Relaxed structures: C2/m NbAs2(001) on Fm-3m CoSi2(111)

6 cells of NbAs2(001) on 8 of CoSi2(111), with [1-50] along [2-31]; the film is strained by +2.4% and −0.4% in the plane and −0.6% along its normal. The learned potential PET-MAD placed the film on the substrate, for up to three pairs of terminations. DFT then relaxed up to 6 Å on each side of the interface, with the rest of the substrate held and the rest of the film rigid, and the same atoms of each slab alone.

The interface (48 As, 32 Co, 24 Nb and 64 Si atoms), relaxed in r2SCAN+rVV10:
168
Lattice="-1.8766 9.7513 0 -9.3832 -3.2504 0 0 0 38.4" pbc="T T F"
Si -9.389 -1.083 7.179
Si -5.635 -1.083 7.179
Si -7.512 2.168 7.179
Si -3.759 2.168 7.179
Si -9.389 5.418 7.179
Si -5.635 5.418 7.179
Si -1.882 5.418 7.179
Si -3.759 8.669 7.179
Co -7.511 -0.002 7.796
Co -3.757 -0.002 7.796
Co -0.004 -0.002 7.796
Co -9.387 3.248 7.796
Co -5.634 3.249 7.796
Co -1.881 3.248 7.796
Co -7.511 6.499 7.796
Co -3.757 6.499 7.796
Si -7.51 -2.167 8.573
Si -9.387 1.083 8.573
Si -5.634 1.083 8.573
Si -1.881 1.083 8.573
Si -7.51 4.333 8.573
Si -3.757 4.333 8.573
Si -5.634 7.584 8.573
Si -1.881 7.584 8.573
Si -7.509 0.001 10.097
Si -3.756 0.002 10.097
Si -0.003 0.002 10.097
Si -9.386 3.252 10.097
Si -5.633 3.252 10.097
Si -1.88 3.252 10.097
Si -7.509 6.502 10.097
Si -3.756 6.502 10.097
Co -7.513 -2.167 10.87
Co -9.39 1.084 10.87
Co -5.636 1.084 10.87
Co -1.883 1.084 10.87
Co -7.513 4.334 10.87
Co -3.76 4.334 10.87
Co -5.636 7.585 10.87
Co -1.883 7.585 10.87
Si -9.387 -1.083 11.637
Si -5.633 -1.083 11.637
Si -7.51 2.168 11.637
Si -3.757 2.168 11.637
Si -9.387 5.418 11.637
Si -5.633 5.418 11.637
Si -1.88 5.418 11.637
Si -3.757 8.669 11.637
Si -7.505 -2.164 13.172
Si -9.4 1.065 13.174
Si -5.618 1.101 13.171
Si -1.881 1.058 13.179
Si -3.756 4.313 13.174
Si -7.512 4.35 13.172
Si -5.621 7.598 13.172
Si -1.895 7.568 13.178
Co -9.408 -1.111 13.946
Co -5.612 -1.058 13.915
Co -7.517 2.174 13.904
Co -9.418 5.414 13.942
Co -5.618 5.432 13.912
Co -1.901 5.398 13.942
Co -3.732 2.153 13.968
Co -3.752 8.656 13.975
Si -7.509 0.002 14.626
Si -5.635 3.258 14.64
Si -7.511 6.513 14.624
Si -3.749 0 14.746
Si -9.395 3.242 14.655
Si -1.883 3.236 14.746
Si -3.764 6.492 14.74
Si -1.896 9.743 14.746
Si -9.416 -1.096 16.195
Si -5.602 -1.052 16.174
Si -7.507 2.175 16.155
Si -9.428 5.402 16.204
Si -5.626 5.438 16.179
Si -1.912 5.387 16.171
Si -3.767 8.647 16.232
Si -3.763 2.167 16.254
Co -7.511 -0.016 16.896
Co -5.654 3.276 16.92
Co -7.532 6.519 16.892
Co -9.434 3.212 16.951
Co -0.066 0.009 17.146
Co -1.83 3.276 17.121
Co -3.704 6.461 17.128
Co -3.725 -0.06 17.165
Si -7.461 -2.137 17.493
Si -9.262 1.095 17.579
Si -7.539 4.358 17.567
Si -5.731 1.142 17.719
Si -5.736 7.473 17.74
Si -1.815 7.554 17.653
Si -1.916 1.13 17.758
Si -3.841 4.29 17.772
Nb -8.81 -0.882 19.345
Nb -1.668 5.23 19.271
Nb -8.337 6.137 19.435
Nb -3.754 7.971 19.399
Nb -6.124 3.399 19.529
Nb -4.035 0.725 19.601
As -8.285 1.784 20.024
As -6.112 -0.974 20.066
As -3.603 3.391 20.141
As -10.443 4.555 20.108
As -5.782 6.089 20.096
As -1.403 0.75 20.189
As -0.924 3.436 21.395
As -3.116 6.133 21.402
As -8.089 -2.567 21.452
As -7.754 4.444 21.511
As -3.412 -0.975 21.551
As -5.589 1.733 21.598
Nb -9.863 2.748 22.044
Nb -7.67 0.027 22.058
Nb -5.136 4.375 22.142
Nb -7.34 7.061 22.114
Nb -2.65 8.701 22.106
Nb -2.958 1.685 22.163
As -8.134 1.911 23.938
As -5.94 -0.792 23.954
As -1.219 0.827 23.981
As -3.413 3.558 23.994
As -10.302 4.607 23.956
As -5.606 6.256 23.981
As -8.76 -0.867 24.362
As -4.069 0.758 24.362
As -6.258 3.467 24.362
As -1.566 5.092 24.362
As -8.447 6.176 24.362
As -3.756 7.801 24.362
Nb -7.029 -1.695 26.218
Nb -2.337 -0.07 26.218
Nb -9.218 1.013 26.218
Nb -4.526 2.639 26.218
Nb -6.716 5.347 26.218
Nb -2.024 6.972 26.218
As -6.566 0.93 26.762
As -1.875 2.555 26.762
As -8.755 3.639 26.762
As -4.064 5.264 26.762
As -10.945 6.347 26.762
As -6.253 7.972 26.762
As -8.49 -0.639 28.323
As -3.798 0.986 28.323
As -5.988 3.695 28.323
As -1.296 5.32 28.323
As -8.177 6.404 28.323
As -3.485 8.029 28.323
Nb -5.846 -0.728 28.82
Nb -1.155 0.897 28.82
Nb -8.036 1.981 28.82
Nb -3.344 3.606 28.82
Nb -10.225 4.689 28.82
Nb -5.534 6.315 28.82
As -6.339 1.118 30.845
As -1.648 2.743 30.845
As -8.529 3.827 30.845
As -3.837 5.452 30.845
As -10.718 6.535 30.845
As -6.027 8.16 30.845
As -6.55 -1.296 31.294
As -1.859 0.329 31.294
As -8.74 1.412 31.294
As -4.048 3.038 31.294
As -6.237 5.746 31.294
As -1.546 7.371 31.294

The strained slab of C2/m NbAs2(001) alone (48 As and 24 Nb atoms), relaxed in r2SCAN+rVV10:
72
Lattice="-1.8766 9.7513 0 -9.3832 -3.2504 0 0 0 25.6" pbc="T T F"
As -6.86 -1.56 7.014
As -2.168 0.065 7.014
As -9.049 1.149 7.014
As -4.358 2.774 7.014
As -6.547 5.482 7.014
As -1.855 7.108 7.014
Nb -9.593 -1.527 7.383
Nb -4.901 0.099 7.383
Nb -7.091 2.807 7.383
Nb -2.399 4.433 7.383
Nb -9.28 5.516 7.383
Nb -4.589 7.141 7.383
As -8.177 -2.62 9.204
As -3.485 -0.994 9.204
As -5.675 1.714 9.204
As -0.983 3.34 9.204
As -7.864 4.423 9.204
As -3.172 6.048 9.204
Nb -7.663 0.055 9.348
Nb -2.972 1.68 9.348
Nb -9.852 2.763 9.348
Nb -5.161 4.389 9.348
Nb -7.35 7.097 9.348
Nb -2.659 8.723 9.348
As -5.987 -0.828 11.256
As -1.296 0.798 11.256
As -8.177 1.881 11.256
As -3.485 3.506 11.256
As -10.366 4.59 11.256
As -5.674 6.215 11.256
As -8.791 -0.887 11.673
As -4.099 0.738 11.673
As -6.289 3.447 11.673
As -1.597 5.072 11.673
As -8.478 6.156 11.673
As -3.786 7.781 11.673
Nb -7.059 -1.715 13.53
Nb -2.368 -0.09 13.53
Nb -9.248 0.993 13.53
Nb -4.557 2.618 13.53
Nb -6.746 5.327 13.53
Nb -2.055 6.952 13.53
As -6.597 0.91 14.074
As -1.905 2.535 14.074
As -8.786 3.619 14.074
As -4.095 5.244 14.074
As -10.976 6.327 14.074
As -6.284 7.953 14.074
As -8.52 -0.659 15.635
As -3.829 0.966 15.635
As -6.018 3.675 15.635
As -1.327 5.3 15.635
As -8.207 6.383 15.635
As -3.516 8.009 15.635
Nb -5.877 -0.748 16.132
Nb -1.185 0.877 16.132
Nb -8.066 1.961 16.132
Nb -3.375 3.586 16.132
Nb -10.256 4.67 16.132
Nb -5.564 6.295 16.132
As -6.37 1.098 18.157
As -1.678 2.723 18.157
As -8.559 3.807 18.157
As -3.868 5.432 18.157
As -10.749 6.515 18.157
As -6.057 8.14 18.157
As -6.581 -1.316 18.606
As -1.889 0.309 18.606
As -8.77 1.392 18.606
As -4.079 3.017 18.606
As -6.268 5.726 18.606
As -1.576 7.351 18.606

The interface (48 As, 32 Co, 24 Nb and 64 Si atoms), relaxed in r2SCAN+rVV10:
168
Lattice="-1.8766 9.7513 0 -9.3832 -3.2504 0 0 0 38.4" pbc="T T F"
Si -9.389 -1.083 6.878
Si -5.635 -1.083 6.878
Si -7.512 2.168 6.878
Si -3.759 2.168 6.878
Si -9.389 5.418 6.878
Si -5.635 5.418 6.878
Si -1.882 5.418 6.878
Si -3.759 8.669 6.878
Co -7.511 -0.002 7.496
Co -3.757 -0.002 7.496
Co -0.004 -0.002 7.496
Co -9.387 3.248 7.496
Co -5.634 3.249 7.496
Co -1.881 3.248 7.496
Co -7.511 6.499 7.496
Co -3.757 6.499 7.496
Si -7.51 -2.167 8.273
Si -9.387 1.083 8.273
Si -5.634 1.083 8.273
Si -1.881 1.083 8.273
Si -7.51 4.333 8.273
Si -3.757 4.333 8.273
Si -5.634 7.584 8.273
Si -1.881 7.584 8.273
Si -7.509 0.001 9.796
Si -3.756 0.002 9.796
Si -0.003 0.002 9.796
Si -9.386 3.252 9.796
Si -5.633 3.252 9.796
Si -1.88 3.252 9.796
Si -7.509 6.502 9.796
Si -3.756 6.502 9.796
Co -7.513 -2.167 10.569
Co -9.39 1.084 10.569
Co -5.636 1.084 10.569
Co -1.883 1.084 10.569
Co -7.513 4.334 10.569
Co -3.76 4.334 10.569
Co -5.636 7.585 10.569
Co -1.883 7.585 10.569
Si -9.387 -1.083 11.336
Si -5.633 -1.083 11.336
Si -7.51 2.168 11.336
Si -3.757 2.168 11.336
Si -9.387 5.418 11.336
Si -5.633 5.418 11.336
Si -1.88 5.418 11.336
Si -3.757 8.669 11.336
Si -7.507 -2.169 12.876
Si -9.376 1.079 12.868
Si -5.62 1.081 12.877
Si -1.887 1.089 12.881
Si -7.519 4.327 12.876
Si -3.768 4.323 12.87
Si -5.633 7.564 12.874
Si -1.892 7.571 12.871
Co -9.386 -1.085 13.636
Co -5.622 -1.091 13.63
Co -7.489 2.166 13.645
Co -9.404 5.41 13.623
Co -1.887 5.396 13.631
Co -3.764 8.665 13.63
Co -3.76 2.175 13.667
Co -5.649 5.39 13.656
Si -7.499 -0.012 14.374
Si -3.756 0.004 14.395
Si -0.013 0.003 14.392
Si -9.391 3.232 14.354
Si -1.872 3.236 14.414
Si -7.523 6.493 14.376
Si -3.765 6.488 14.357
Si -5.627 3.233 14.456
Si -9.372 -1.058 15.908
Si -5.605 -1.093 15.89
Si -7.483 2.141 15.911
Si -9.428 5.375 15.87
Si -5.655 5.364 15.923
Si -1.878 5.357 15.887
Si -3.762 8.652 15.889
Si -3.743 2.211 15.953
Co -9.399 3.193 16.633
Co -3.778 6.471 16.636
Co -7.479 -0.001 16.681
Co -0.01 0.039 16.724
Co -3.742 0.056 16.717
Co -7.547 6.505 16.683
Co -1.839 3.237 16.777
Co -5.621 3.241 16.887
Si -7.518 -2.167 17.323
Si -7.578 4.266 17.256
Si -5.626 7.538 17.289
Si -1.897 7.478 17.254
Si -5.629 1.058 17.408
Si -1.876 1.071 17.373
Si -3.678 4.415 17.435
Si -9.325 1.136 17.498
As -7.919 5.894 18.929
As -2.132 9.06 18.932
As -3.827 -0.575 18.99
As -7.358 -0.275 19.005
As -1.596 3.126 19.112
As -5.198 3.622 19.203
Nb -9.018 0.992 20.603
Nb -3.111 4.723 20.619
Nb -2.02 0.022 20.726
Nb -5.51 0.501 20.692
Nb -6.429 5.342 20.844
Nb -9.82 6.005 20.792
As -10.376 3.264 21.224
As -6.977 2.711 21.323
As -4.385 7.057 21.289
As -9.372 -1.57 21.411
As -3.478 2.181 21.381
As -7.809 7.666 21.448
As -7.358 0.193 22.718
As -1.405 3.979 22.686
As -3.882 -0.344 22.752
As -4.765 4.509 22.799
As -8.251 5.05 22.799
As -2.321 8.861 22.761
Nb -8.756 2.416 23.346
Nb -2.766 6.214 23.325
Nb -7.791 -2.45 23.408
Nb -1.838 1.344 23.383
Nb -5.291 1.887 23.365
Nb -6.173 6.761 23.383
As -5.923 -1.912 25.224
As -9.363 -1.37 25.224
As -3.421 2.422 25.224
As -6.861 2.964 25.224
As -10.302 3.505 25.224
As -4.359 7.298 25.224
As -2.077 -0.078 25.625
As -5.517 0.464 25.625
As -8.957 1.006 25.625
As -3.015 4.798 25.625
As -6.455 5.34 25.625
As -9.896 5.881 25.625
Nb -0.222 0.47 27.472
Nb -3.663 1.011 27.472
Nb -7.103 1.553 27.472
Nb -1.161 5.345 27.472
Nb -4.601 5.887 27.472
Nb -8.042 6.429 27.472
As -7.562 -1.081 28.049
As -1.619 2.711 28.049
As -5.06 3.252 28.049
As -8.5 3.794 28.049
As -2.558 7.586 28.049
As -5.998 8.128 28.049
As -2.019 0.237 29.597
As -5.46 0.779 29.597
As -8.901 1.32 29.597
As -2.958 5.113 29.597
As -6.398 5.654 29.597
As -9.839 6.196 29.597
Nb -5.922 -1.835 30.146
Nb -9.363 -1.293 30.146
Nb -3.42 2.499 30.146
Nb -6.861 3.041 30.146
Nb -10.301 3.583 30.146
Nb -4.359 7.375 30.146
As -3.981 -0.652 31.516
As -7.421 -0.111 31.516
As -1.478 3.682 31.516
As -4.919 4.223 31.516
As -8.359 4.765 31.516
As -2.417 8.557 31.516

The strained slab of C2/m NbAs2(001) alone (48 As and 24 Nb atoms), relaxed in r2SCAN+rVV10:
72
Lattice="-1.8766 9.7513 0 -9.3832 -3.2504 0 0 0 25.92" pbc="T T F"
As -3.88 -0.661 6.708
As -4.818 4.216 6.708
As -7.215 1.44 6.939
As -8.153 6.315 6.939
As -1.414 2.851 7.133
As -2.353 7.726 7.134
Nb -5.36 0.362 8.39
Nb -6.298 5.238 8.39
Nb -2.095 -0.25 8.462
Nb -3.033 4.626 8.462
Nb -9.029 0.817 8.579
Nb -9.967 5.693 8.578
As -9.494 -1.811 9.002
As -10.432 3.065 9.002
As -3.438 2.041 9.11
As -6.872 2.712 9.106
As -4.376 6.917 9.11
As -7.81 7.587 9.106
As -3.857 -0.499 10.527
As -7.331 0.068 10.523
As -4.795 4.376 10.527
As -8.27 4.944 10.523
As -1.427 3.881 10.632
As -2.365 8.757 10.632
Nb -7.793 -2.561 11.134
Nb -1.865 1.222 11.142
Nb -5.282 1.726 11.112
Nb -8.731 2.315 11.134
Nb -2.803 6.098 11.142
Nb -6.22 6.602 11.112
As -5.936 -2.036 12.981
As -9.377 -1.494 12.981
As -3.434 2.298 12.981
As -6.875 2.84 12.981
As -10.315 3.381 12.981
As -4.373 7.174 12.981
As -2.09 -0.202 13.382
As -5.531 0.34 13.382
As -8.971 0.882 13.382
As -3.029 4.674 13.382
As -6.469 5.216 13.382
As -9.91 5.757 13.382
Nb -0.236 0.346 15.229
Nb -3.677 0.887 15.229
Nb -7.117 1.429 15.229
Nb -1.174 5.221 15.229
Nb -4.615 5.763 15.229
Nb -8.055 6.305 15.229
As -7.576 -1.205 15.806
As -1.633 2.587 15.806
As -5.074 3.128 15.806
As -8.514 3.67 15.806
As -2.572 7.462 15.806
As -6.012 8.004 15.806
As -2.033 0.113 17.353
As -5.474 0.655 17.353
As -8.914 1.196 17.353
As -2.972 4.989 17.353
As -6.412 5.53 17.353
As -9.853 6.072 17.353
Nb -5.936 -1.959 17.903
Nb -9.377 -1.417 17.903
Nb -3.434 2.375 17.903
Nb -6.875 2.917 17.903
Nb -10.315 3.459 17.903
Nb -4.372 7.251 17.903
As -3.994 -0.776 19.272
As -7.435 -0.235 19.272
As -1.492 3.558 19.272
As -4.933 4.099 19.272
As -8.373 4.641 19.272
As -2.431 8.433 19.272
